Relaxed surfaces of Ga3OCl5 (P-1)

Miller indices refer to the conventional cell with roughly a = 8.5 Å, b = 9.6 Å, c = 6.5 Å, alpha = 92.7°, beta = 73.1°, gamma = 107.6°. A slab's termination, or an adsorbate's site, needn't be the most stable one. Unless it was free, the lattice is the bulk crystal's, which may come from another functional.

A (001) slab (20 Cl, 12 Ga and 4 O atoms), relaxed in r2SCAN:
36
Lattice="8.5084 0 0 -2.8215 9.0566 0 0 0 24.9146" pbc="T T F"
Ga 5.639 2.823 7.116
Cl 2.763 3.768 7.236
Cl -0.307 1.23 7.322
Cl 1.724 8.987 7.598
Cl -0.891 4.988 8.007
Cl 4.495 6.606 8.926
O -1.207 8.098 9.047
Ga 0.59 0.617 9.178
Ga 2.876 3.175 9.317
Ga -1.858 6.394 9.332
Ga 0.456 8.938 9.337
O 2.246 1.453 9.494
Cl 5.039 2.935 9.769
Cl 1.88 4.477 10.727
Cl 7.796 0.655 10.889
Cl 1.376 8.318 11.179
Cl -1.658 5.94 11.453
Ga 3.822 6.651 11.699
Ga -0.804 3.168 13.216
Cl 4.676 3.88 13.461
Cl 1.642 1.501 13.736
Cl 6.551 0.108 14.025
Cl 1.138 5.343 14.188
Cl -2.021 6.884 15.146
O 0.772 8.366 15.421
Ga 2.562 0.882 15.578
Ga 4.876 3.426 15.583
Ga 0.142 6.645 15.598
Ga 5.249 0.146 15.736
O 4.225 1.721 15.868
Cl 7.031 3.213 15.989
Cl 3.909 4.831 16.908
Cl 1.294 0.832 17.317
Cl 3.325 8.589 17.592
Cl 0.255 6.051 17.679
Ga 5.887 6.996 17.798

A (1-11) slab (20 Cl, 12 Ga and 4 O atoms), relaxed in r2SCAN:
36
Lattice="9.0597 0 0 3.8648 9.9712 0 0 0 25.5091" pbc="T T F"
Cl 2.942 4.704 6.906
Cl 5.291 7.746 7.849
Cl 1.454 1.366 8.867
Ga 2.411 4.833 8.946
Cl 11.267 9.184 9.255
Cl 9.339 4.837 9.378
Ga 3.904 7.872 9.511
O 3.306 6.178 9.932
Ga 7.482 7.724 9.902
O 3.279 3.655 10.155
Ga 8.231 2.079 10.349
Ga 2.709 1.961 10.572
Cl 4.382 0.649 10.919
Cl 6.297 4.957 10.855
Ga 4.153 5.007 11.127
Cl 5.125 8.418 11.284
Cl 1.295 2.13 12.251
Cl 9.193 7.171 12.342
Cl 3.5 5.149 13.167
Cl 7.533 0.219 13.258
Cl 7.569 3.902 14.225
Ga 8.54 7.313 14.382
Cl 4.446 1.7 14.59
Cl 6.396 7.363 14.654
Ga 6.12 0.388 14.937
Ga 0.598 0.27 15.16
O 9.415 8.666 15.354
Ga 5.211 4.596 15.608
O 9.387 6.142 15.577
Ga 8.789 4.448 15.998
Cl 3.355 7.483 16.131
Cl 1.426 3.136 16.254
Cl 7.375 0.982 16.643
Ga 10.282 7.487 16.563
Cl 7.403 4.574 17.66
Cl 9.751 7.616 18.603

A (01-1) slab (30 Cl, 18 Ga and 6 O atoms), relaxed in r2SCAN:
54
Lattice="8.5084 0 0 -0.875 11.2092 0 0 0 31.3102" pbc="T T F"
Cl 2.685 5.444 6.97
Ga 5.338 4.481 7.479
Cl 8.148 3.417 8.4
Ga 2.712 6.176 9.04
Cl 4.474 2.535 9.339
Cl 1.561 7.932 9.399
Cl 4.894 6.26 9.473
O 2.155 4.795 10.126
Ga 0.51 3.893 10.305
Ga 3.2 3.422 10.863
O 1.563 2.519 11.058
Cl 7.687 4.844 11.697
Cl 7.292 1.178 11.794
Cl 1.082 10.586 11.926
Cl 4.716 9.09 11.97
Ga 0.934 1.253 12.249
Ga 7.742 8.271 12.289
Cl 4.163 3.886 12.718
Cl 1.712 7.048 13.417
Ga 4.871 9.784 14.01
Ga 6.621 2.75 14.12
Cl 1.144 2.084 14.253
Cl 4.721 0.442 14.45
Cl 7.015 9.872 14.534
Cl 6.584 6.167 14.641
O 4.216 8.49 15.154
Ga 2.562 7.605 15.314
Ga 5.224 7.141 15.996
O 3.57 6.256 16.156
Cl 1.202 8.579 16.669
Cl 0.771 4.874 16.776
Cl 3.94 3.095 16.86
Cl 7.517 1.453 17.057
Ga 2.04 0.787 17.19
Ga 2.915 4.962 17.3
Cl 6.074 7.698 17.894
Cl 3.623 10.86 18.593
Ga 0.044 6.475 19.021
Ga 7.727 2.284 19.061
Cl 3.07 5.656 19.34
Cl 6.704 4.16 19.384
Cl 1.369 2.359 19.516
Cl 0.099 9.902 19.613
O 7.098 1.018 20.253
Ga 5.461 0.115 20.448
Ga 7.276 10.853 21.005
O 5.631 9.951 21.184
Cl 2.892 8.486 21.837
Cl 6.225 6.814 21.911
Cl 4.187 1.001 21.972
Ga 5.074 8.57 22.271
Cl 0.513 0.12 22.91
Ga 2.448 10.265 23.832
Cl 5.101 9.302 24.341

A (1-10) slab (20 Cl, 12 Ga and 4 O atoms), relaxed in r2SCAN:
36
Lattice="6.5428 0 0 -2.0438 10.4969 0 0 0 26.5174" pbc="T T F"
Cl 1.96 2.874 7.151
Cl 1.602 7.76 7.167
Cl 4.904 6.13 7.446
Ga 3.685 0.175 7.661
Ga 0.191 6.637 8.377
Cl -0.964 10.051 8.642
Ga 0.983 3.374 8.995
Cl 5.447 2.7 9.151
O 1.009 5.193 9.29
O 0.13 7.425 10.107
Cl 2.062 10.036 10.324
Ga 0.011 9.223 10.436
Cl 1.979 2.563 10.8
Ga 1.034 6.019 10.972
Cl 2.998 6.581 11.641
Ga 6.032 1.958 12.018
Cl -0.992 9.643 12.291
Cl -0.18 5.036 12.465
Cl 3.686 3.608 14.053
Cl 2.455 9.497 14.226
Ga 4.017 6.686 14.5
Cl 0.508 2.063 14.877
Ga 2.472 2.625 15.545
Cl 1.527 6.08 15.718
Ga 1.451 9.917 16.081
Cl -0.6 9.105 16.193
O 3.376 1.219 16.411
O 2.497 3.451 17.228
Cl 4.602 5.944 17.366
Ga 2.523 5.27 17.522
Cl 2.426 9.09 17.876
Ga 3.315 2.007 18.14
Ga -0.179 8.468 18.857
Cl 5.145 2.513 19.071
Cl 1.904 0.884 19.351
Cl 1.546 5.77 19.366
